Relaxed crystal structures

NdBi (Fm-3m), relaxed in r2SCAN+rVV10:
{"group": "Fm-3m", "cell": {"a": 6.477}, "sites": [["Nd", "4a", 0, 0, 0], ["Bi", "4b", 0.5, 0.5, 0.5]]}

NdTe (Fm-3m), relaxed in r2SCAN+rVV10:
{"group": "Fm-3m", "cell": {"a": 6.34}, "sites": [["Nd", "4a", 0, 0, 0], ["Te", "4b", 0.5, 0.5, 0.5]]}

Cs2PbBi2 (C2/m), relaxed in r2SCAN+rVV10:
{"group": "C2/m", "cell": {"a": 13.226, "b": 6.123, "c": 12.512, "beta": 120.35}, "sites": [["Cs", "4i", 0.0142, 0, 0.1858], ["Cs", "4i", 0.1773, 0, 0.5998], ["Pb", "4i", 0.2799, 0, 0.1392], ["Bi", "4i", 0.3646, 0, 0.9476], ["Bi", "4i", 0.4819, 0, 0.6117]]}

Cs2SnBi2 (C2/m), relaxed in r2SCAN+rVV10:
{"group": "C2/m", "cell": {"a": 13.099, "b": 6.173, "c": 12.26, "beta": 120.28}, "sites": [["Cs", "4i", 0.012, 0, 0.1811], ["Cs", "4i", 0.1764, 0, 0.6005], ["Sn", "4i", 0.2833, 0, 0.1434], ["Bi", "4i", 0.3616, 0, 0.9501], ["Bi", "4i", 0.4818, 0, 0.6144]]}
